Relaxed point defects in HgCdTeS (R3m)

Each is one defect in a periodic cell, named by the atoms that it adds and removes. Nearby atoms may have rearranged, and its site needn't be the most stable one. Unless it was free, the lattice is the bulk crystal's, which may come from another functional.

Na in place of one Hg atom (Cd12Hg11NaS12Te12, charge +1), loosely relaxed in r2SCAN+rVV10:
48
Lattice="-8.7535 2.5269 -7.1701 -2.1884 -8.8442 -7.1701 -10.9419 1.2635 7.1701" pbc="T T T"
S -11.558 -5.956 -12.314
Cd -11.041 -3.588 -11.212
Te -6.532 -4.031 -8.375
Te -11.046 -3.714 -8.38
Te -15.2 -3.599 -8.249
Te -8.798 0.306 -8.245
Hg -17.547 -4.858 -7.813
Te -3.764 -8.04 -7.354
Hg -10.988 -1.126 -7.392
Hg -4.437 -5.344 -7.182
Hg -13.164 -5.161 -7.212
Hg -8.904 -4.817 -7.126
S -17.533 -5.158 -4.771
S -11.034 -1.192 -4.756
S -6.622 -1.164 -4.848
Cd -15.277 -6.299 -4.563
S -13.116 -5.015 -4.621
S -8.81 -4.941 -4.591
S -4.5 -4.931 -4.609
S -19.696 -1.259 -4.64
S -15.407 -1.267 -4.631
S -13.36 2.587 -4.402
Cd -17.558 -2.635 -4.054
Cd -4.483 -2.455 -4.098
Cd -8.814 -2.361 -4.055
Cd -13.175 -2.458 -4.01
Cd -11.19 1.279 -3.986
Cd -10.926 -6.288 -3.909
Cd -6.657 -6.227 -3.913
Cd -15.484 1.204 -3.838
Cd -5.702 0.698 -3.382
Te -13.214 -2.642 -1.166
Te -8.813 -2.615 -1.22
Te -4.402 -2.192 -1.227
Te -10.788 1.198 -1.172
Te -11.277 -6.427 -1.119
Te -15.268 1.227 -1.015
Te -6.559 1.337 -0.884
Hg -17.685 -0.137 -0.569
Hg -10.984 -3.914 -0.054
Hg -12.998 -0.142 -0.096
Hg -6.478 -3.52 0.003
Hg -8.705 -0.233 0.093
Hg -4.256 0.309 0.242
Na -17.964 2.809 1.071
S -13.135 0.014 2.529
S -8.821 0.019 2.605
Cd -10.975 -1.293 3.3

Na in place of one Hg atom (Cd12Hg11NaS12Te12, charge +3), relaxed in r2SCAN+rVV10:
48
Lattice="-8.7535 2.5269 -7.1701 -2.1884 -8.8442 -7.1701 -10.9419 1.2635 7.1701" pbc="T T T"
S -11.569 -5.924 -12.262
Cd -11.041 -3.555 -11.208
Te -10.998 -3.695 -8.379
Te -6.522 -4.034 -8.332
Te -15.358 -3.662 -8.272
Te -8.76 0.35 -8.278
Hg -17.668 -5.003 -7.635
Te -3.688 -8.016 -7.332
Hg -13.2 -5.068 -7.276
Hg -10.939 -1.151 -7.309
Hg -4.416 -5.336 -7.137
Hg -8.919 -4.91 -7.106
Na -7.111 1.541 -6.019
S -17.518 -5.12 -4.786
S -6.606 -1.193 -4.827
S -13.117 -4.993 -4.687
S -10.989 -1.188 -4.725
Cd -15.268 -6.271 -4.63
S -8.834 -4.961 -4.588
S -4.5 -4.916 -4.587
S -19.688 -1.241 -4.62
S -15.367 -1.25 -4.611
S -13.308 2.611 -4.447
Cd -4.446 -2.434 -4.113
Cd -10.97 -6.302 -3.99
Cd -17.524 -2.589 -4.021
Cd -13.141 -2.459 -4.026
Cd -8.795 -2.393 -4.033
Cd -11.172 1.28 -3.975
Cd -6.649 -6.206 -3.949
Cd -15.449 1.257 -3.945
Cd -5.684 0.716 -3.439
Te -13.228 -2.604 -1.172
Te -8.794 -2.619 -1.193
Te -4.382 -2.33 -1.198
Te -10.843 1.248 -1.159
Te -11.303 -6.364 -1.132
Te -15.314 1.181 -1.104
Te -6.466 1.3 -0.9
Hg -17.733 -0.16 -0.479
Hg -13.045 -0.097 -0.061
Hg -11.029 -3.83 0.001
Hg -6.536 -3.65 0.044
Hg -8.729 -0.152 0.005
Hg -4.217 0.099 0.215
S -13.128 0.039 2.528
S -8.803 0.032 2.535
Cd -10.94 -1.255 3.232

Na in place of one Hg atom (Cd12Hg11NaS12Te12, charge +2, atomic moments summing to 0.7 μB), relaxed in r2SCAN+rVV10:
48
Lattice="-8.7535 2.5269 -7.1701 -2.1884 -8.8442 -7.1701 -10.9419 1.2635 7.1701" pbc="T T T"
S -11.581 -5.926 -12.291
Cd -11.063 -3.573 -11.208
Te -11.029 -3.68 -8.378
Te -6.551 -3.99 -8.348
Te -15.287 -3.63 -8.267
Te -8.798 0.363 -8.267
Hg -17.595 -4.955 -7.712
Te -3.732 -7.985 -7.348
Hg -10.987 -1.123 -7.341
Hg -4.451 -5.296 -7.153
Hg -13.179 -5.107 -7.248
Hg -8.914 -4.882 -7.147
Na -7.071 1.566 -6.044
S -17.517 -5.147 -4.771
S -6.617 -1.191 -4.825
S -13.123 -5.01 -4.666
S -11.014 -1.186 -4.738
Cd -15.272 -6.301 -4.632
S -8.837 -4.955 -4.612
S -4.513 -4.917 -4.593
S -19.706 -1.261 -4.628
S -15.389 -1.263 -4.623
S -13.334 2.605 -4.428
Cd -4.464 -2.443 -4.086
Cd -10.953 -6.305 -3.972
Cd -17.545 -2.618 -4.027
Cd -13.16 -2.46 -4.02
Cd -8.813 -2.384 -4.042
Cd -11.183 1.289 -3.994
Cd -6.666 -6.208 -3.939
Cd -15.464 1.229 -3.908
Cd -5.683 0.695 -3.415
Te -13.229 -2.618 -1.178
Te -8.808 -2.631 -1.204
Te -4.403 -2.239 -1.197
Te -10.81 1.239 -1.182
Te -11.261 -6.389 -1.138
Te -15.289 1.196 -1.073
Te -6.516 1.307 -0.902
Hg -17.721 -0.103 -0.497
Hg -13.011 -0.109 -0.092
Hg -11.028 -3.854 -0.018
Hg -6.514 -3.595 0.025
Hg -8.73 -0.19 0.04
Hg -4.228 0.242 0.23
S -13.135 0.015 2.51
S -8.817 0.013 2.56
Cd -10.962 -1.28 3.259

Na in place of one Hg atom (Cd23Hg22NaS23Te23, charge -1), relaxed in r2SCAN+rVV10:
92
Lattice="0 2.5269 14.3403 13.1303 -2.5269 7.1701 10.9419 11.3712 0" pbc="T T T"
S 4.341 -0.012 2.507
S 6.541 3.78 2.543
S 8.748 7.581 2.533
S 10.928 11.363 3.079
Cd 4.343 2.506 3.172
Cd 8.725 2.526 3.214
Cd 6.57 6.311 3.166
Cd 10.931 6.325 3.205
Cd 13.136 10.069 3.281
Te 11.103 -1.359 5.979
Te 4.368 2.521 6.004
Te 8.782 2.515 6.043
Te 6.597 6.302 6.01
Te 10.952 6.347 6.034
Te 15.333 6.326 6.03
Te 17.545 10.111 6.03
Te 13.143 2.546 6.076
Te 13.23 10.042 6.109
Te 8.706 10.068 6.127
Hg 10.955 1.13 7.085
Hg 15.288 1.088 7.107
Hg 2.178 1.22 7.144
Hg 6.565 1.276 7.149
Hg 4.365 5.065 7.092
Hg 19.815 8.899 7.096
Hg 8.792 5.041 7.165
Hg 17.497 5.005 7.165
Hg 13.134 5.073 7.163
Hg 10.969 8.886 7.18
Hg 15.443 8.81 7.27
Na 13.14 -2.381 7.715
S 2.189 1.248 9.709
S 10.939 1.242 9.68
S 15.282 1.234 9.691
S 6.563 1.252 9.71
S 8.75 5.04 9.723
S 13.116 5.036 9.72
S 17.49 5.03 9.726
S 4.382 5.055 9.664
S 10.935 8.821 9.746
S 19.7 8.828 9.69
S 15.329 8.814 9.802
Cd 8.76 -0.019 10.345
Cd 15.297 3.745 10.332
Cd 2.207 3.799 10.335
Cd 10.934 3.751 10.337
Cd 6.552 3.777 10.361
Cd 8.755 7.549 10.417
Cd 13.117 7.549 10.409
Cd 17.54 7.555 10.38
Cd 10.929 11.347 10.42
Cd 15.313 11.375 10.41
Cd 13.103 0.027 10.498
Cd 21.846 7.549 10.461
Te 2.047 3.671 13.12
Te 8.777 0.005 13.181
Te 6.543 3.811 13.191
Te 10.924 3.801 13.177
Te 15.306 3.843 13.173
Te 8.778 7.634 13.236
Te 13.113 7.617 13.239
Te 17.564 7.56 13.224
Te 15.355 11.346 13.234
Te 10.961 11.668 13.203
Te 13.143 0.094 13.315
Hg 8.724 2.537 14.312
Hg 4.29 2.572 14.253
Hg 6.594 6.347 14.318
Hg 15.32 6.377 14.344
Hg 21.906 10.101 14.335
Hg 8.918 10.221 14.284
Hg 13.005 10.203 14.258
Hg 13.127 2.647 14.404
Hg 10.936 6.306 14.357
Hg 17.555 10.097 14.352
Hg 19.682 6.238 14.455
S 8.708 2.532 16.87
S 13.11 2.555 16.933
S 10.92 6.314 16.913
S 15.301 6.314 16.902
S 13.111 10.102 16.858
S 17.493 10.1 16.906
S 21.86 10.102 16.895
S 19.674 6.287 16.985
Cd 6.514 1.267 17.531
Cd 10.886 1.275 17.543
Cd 15.284 8.848 17.531
Cd 17.469 5.025 17.585
Cd 13.108 5.073 17.608
Cd 19.687 8.845 17.593
Te 17.46 5.002 20.408
Te 19.693 8.822 20.421

Na in place of one Hg atom (Cd12Hg11NaS12Te12, charge +1), relaxed in HSE06:
48
Lattice="-8.7535 2.5269 -7.1701 -2.1884 -8.8442 -7.1701 -10.9419 1.2635 7.1701" pbc="T T T"
S -11.599 -5.936 -12.288
Cd -11.05 -3.584 -11.197
Te -6.533 -4.017 -8.362
Te -11.032 -3.709 -8.37
Te -15.221 -3.615 -8.258
Te -8.805 0.293 -8.259
Hg -17.558 -4.873 -7.793
Hg -10.995 -1.127 -7.382
Te -3.755 -8.02 -7.317
Hg -4.407 -5.302 -7.173
Hg -13.155 -5.147 -7.242
Hg -8.892 -4.849 -7.143
S -6.613 -1.182 -4.799
S -17.517 -5.167 -4.732
S -13.129 -5.023 -4.671
S -19.711 -1.268 -4.667
S -11.034 -1.19 -4.748
Cd -15.278 -6.313 -4.609
S -8.819 -4.942 -4.615
S -4.494 -4.93 -4.615
S -15.391 -1.262 -4.65
S -13.329 2.601 -4.414
Cd -4.473 -2.463 -4.071
Cd -17.553 -2.627 -4.042
Cd -13.17 -2.463 -3.997
Cd -8.818 -2.358 -4.023
Cd -11.193 1.274 -3.971
Cd -10.939 -6.29 -3.914
Cd -6.649 -6.21 -3.908
Cd -15.458 1.216 -3.854
Cd -5.721 0.707 -3.383
Te -13.205 -2.63 -1.166
Te -8.81 -2.605 -1.193
Te -4.399 -2.214 -1.202
Te -10.806 1.2 -1.165
Te -11.274 -6.425 -1.128
Te -15.288 1.232 -1.044
Te -6.535 1.318 -0.867
Hg -17.671 -0.128 -0.548
Hg -10.988 -3.912 -0.076
Hg -13.03 -0.114 -0.113
Hg -6.486 -3.552 -0.008
Hg -8.715 -0.206 0.08
Hg -4.248 0.267 0.249
Na -17.989 2.804 1.079
S -13.133 0.005 2.49
S -8.807 0.013 2.58
Cd -10.969 -1.289 3.283

Na in place of one Hg atom (Cd12Hg11NaS12Te12, charge -1), relaxed in HSE06:
48
Lattice="-8.7535 2.5269 -7.1701 -2.1884 -8.8442 -7.1701 -10.9419 1.2635 7.1701" pbc="T T T"
Na -10.833 -6.031 -13.787
S -10.928 -6.282 -11.264
Cd -10.959 -3.711 -10.987
Te -4.219 -7.739 -8.374
Te -15.314 -3.817 -8.327
Te -6.532 -3.747 -8.307
Te -8.784 0.386 -8.307
Te -10.909 -3.628 -8.178
Hg -4.425 -5.24 -7.307
Hg -17.58 -5.054 -7.289
Hg -8.742 -5.065 -7.28
Hg -6.794 -1.178 -7.313
Hg -13.087 -5 -7.195
Hg -10.821 -1.038 -7.184
S -4.367 -5.066 -4.698
S -17.529 -5.041 -4.69
S -8.712 -5.027 -4.684
S -6.582 -1.236 -4.698
S -13.127 -5.031 -4.639
S -15.322 -1.263 -4.65
S -19.703 -1.248 -4.648
S -10.932 -1.214 -4.614
S -13.095 2.517 -4.641
Cd -15.361 -6.292 -4
Cd -10.895 -6.276 -4.016
Cd -6.548 -6.319 -3.994
Cd -17.525 -2.531 -3.965
Cd -13.119 -2.509 -3.973
Cd -8.744 -2.51 -3.982
Cd -4.427 -2.539 -4.01
Cd -15.302 1.274 -3.977
Cd -6.539 1.242 -3.877
Cd -10.945 1.272 -3.835
Te -10.995 -6.344 -1.225
Te -4.415 -2.58 -1.162
Te -13.147 -2.561 -1.14
Te -8.773 -2.498 -1.142
Te -15.355 1.228 -1.149
Te -6.487 1.212 -1.048
Te -11 1.272 -1.009
Hg -10.942 -3.872 -0.07
Hg -6.629 -3.826 -0.034
Hg -13.22 -0.068 0.011
Hg -8.767 0.023 -0.012
Hg -4.242 -0.045 -0.049
S -13.163 -0.008 2.55
S -8.741 0.01 2.542
Cd -10.953 -1.27 3.24

Na in place of one Hg atom (Cd12Hg11NaS12Te12, atomic moments summing to 0.7 μB), relaxed in HSE06:
48
Lattice="-8.7535 2.5269 -7.1701 -2.1884 -8.8442 -7.1701 -10.9419 1.2635 7.1701" pbc="T T T"
Na -10.784 -6.23 -13.773
S -10.922 -6.301 -11.247
Cd -10.958 -3.736 -11.039
Te -4.125 -7.748 -8.354
Te -8.779 0.302 -8.36
Te -15.34 -3.79 -8.324
Te -6.544 -3.773 -8.307
Te -10.951 -3.655 -8.211
Hg -4.44 -5.251 -7.3
Hg -8.789 -5.07 -7.274
Hg -6.767 -1.209 -7.299
Hg -17.59 -5.059 -7.248
Hg -13.132 -5.042 -7.194
Hg -10.859 -1.097 -7.186
S -17.521 -5.052 -4.673
S -4.375 -5.072 -4.701
S -8.731 -5.039 -4.686
S -19.705 -1.277 -4.682
S -6.582 -1.245 -4.7
S -13.133 -5.037 -4.644
S -15.32 -1.263 -4.646
S -10.932 -1.222 -4.626
S -13.092 2.518 -4.625
Cd -10.911 -6.3 -4.06
Cd -15.352 -6.306 -3.986
Cd -6.556 -6.315 -4.007
Cd -4.424 -2.55 -4.03
Cd -17.524 -2.533 -3.969
Cd -13.117 -2.515 -3.985
Cd -8.747 -2.516 -4.008
Cd -15.303 1.271 -3.986
Cd -6.531 1.231 -3.865
Cd -10.944 1.264 -3.844
Te -11.001 -6.36 -1.241
Te -8.774 -2.548 -1.155
Te -4.4 -2.531 -1.165
Te -13.173 -2.541 -1.149
Te -15.353 1.243 -1.148
Te -10.993 1.239 -1.018
Te -6.457 1.194 -1.039
Hg -11.005 -3.87 -0.092
Hg -6.609 -3.809 -0.018
Hg -13.222 -0.049 0.025
Hg -8.75 -0.009 -0.028
Hg -4.191 0.005 -0.015
S -8.743 -0.01 2.523
S -13.163 -0.017 2.552
Cd -10.951 -1.3 3.177

Na in place of one Hg atom (Cd12Hg11NaS12Te12, charge +3), loosely relaxed in HSE06:
48
Lattice="-8.7535 2.5269 -7.1701 -2.1884 -8.8442 -7.1701 -10.9419 1.2635 7.1701" pbc="T T T"
S -11.592 -5.914 -12.275
Cd -11.04 -3.555 -11.194
Te -11.011 -3.691 -8.369
Te -6.528 -4.03 -8.338
Te -15.352 -3.67 -8.274
Te -8.754 0.349 -8.286
Hg -17.661 -5.015 -7.639
Te -3.672 -8.012 -7.329
Hg -13.199 -5.071 -7.285
Hg -10.946 -1.152 -7.308
Hg -4.405 -5.316 -7.138
Hg -8.917 -4.926 -7.12
Na -7.125 1.542 -6.014
S -17.515 -5.128 -4.775
S -6.599 -1.186 -4.804
S -13.121 -4.991 -4.704
S -10.989 -1.187 -4.726
Cd -15.267 -6.272 -4.619
S -8.835 -4.958 -4.605
S -4.494 -4.927 -4.591
S -19.692 -1.24 -4.632
S -15.362 -1.246 -4.618
S -13.29 2.615 -4.457
Cd -4.443 -2.446 -4.11
Cd -10.975 -6.303 -3.995
Cd -17.524 -2.592 -4.024
Cd -13.14 -2.461 -4.013
Cd -8.794 -2.389 -4.02
Cd -11.174 1.274 -3.955
Cd -6.653 -6.205 -3.941
Cd -15.435 1.261 -3.933
Cd -5.695 0.728 -3.426
Te -13.223 -2.596 -1.162
Te -8.78 -2.615 -1.178
Te -4.383 -2.325 -1.189
Te -11.306 -6.375 -1.131
Te -15.315 1.186 -1.111
Te -10.864 1.249 -1.15
Te -6.464 1.274 -0.905
Hg -17.719 -0.156 -0.476
Hg -13.05 -0.09 -0.07
Hg -11.031 -3.821 -0.007
Hg -6.533 -3.658 0.042
Hg -8.741 -0.147 -0.002
Hg -4.23 0.092 0.211
S -13.133 0.042 2.512
S -8.792 0.028 2.526
Cd -10.94 -1.248 3.229

Na in place of one Hg atom (Cd12Hg11NaS12Te12, charge +2, atomic moments summing to 0.7 μB), loosely relaxed in HSE06:
48
Lattice="-8.7535 2.5269 -7.1701 -2.1884 -8.8442 -7.1701 -10.9419 1.2635 7.1701" pbc="T T T"
S -11.603 -5.914 -12.3
Cd -11.063 -3.571 -11.193
Te -6.555 -3.984 -8.351
Te -11.037 -3.671 -8.368
Te -15.292 -3.641 -8.272
Te -8.792 0.362 -8.28
Hg -17.589 -4.981 -7.713
Te -3.721 -7.985 -7.339
Hg -13.182 -5.103 -7.264
Hg -10.991 -1.117 -7.339
Hg -8.917 -4.898 -7.157
Hg -4.439 -5.277 -7.149
Na -7.085 1.566 -6.043
S -17.516 -5.148 -4.758
S -6.614 -1.185 -4.802
S -13.128 -5.008 -4.687
S -11.012 -1.182 -4.736
Cd -15.272 -6.299 -4.619
S -8.839 -4.956 -4.623
S -4.508 -4.923 -4.593
S -19.71 -1.259 -4.64
S -15.378 -1.256 -4.631
S -13.315 2.612 -4.434
Cd -4.46 -2.45 -4.086
Cd -10.96 -6.308 -3.981
Cd -17.54 -2.614 -4.029
Cd -13.155 -2.461 -4.006
Cd -8.813 -2.383 -4.028
Cd -11.185 1.285 -3.972
Cd -6.667 -6.205 -3.927
Cd -15.447 1.236 -3.897
Cd -5.701 0.71 -3.405
Te -13.226 -2.608 -1.167
Te -8.792 -2.628 -1.19
Te -4.409 -2.248 -1.193
Te -10.831 1.239 -1.17
Te -11.253 -6.396 -1.144
Te -15.294 1.194 -1.09
Te -6.519 1.281 -0.899
Hg -17.709 -0.103 -0.495
Hg -13.019 -0.101 -0.102
Hg -11.032 -3.845 -0.027
Hg -6.509 -3.609 0.021
Hg -8.744 -0.189 0.028
Hg -4.238 0.22 0.228
S -13.134 0.02 2.494
S -8.803 0.009 2.547
Cd -10.958 -1.271 3.253
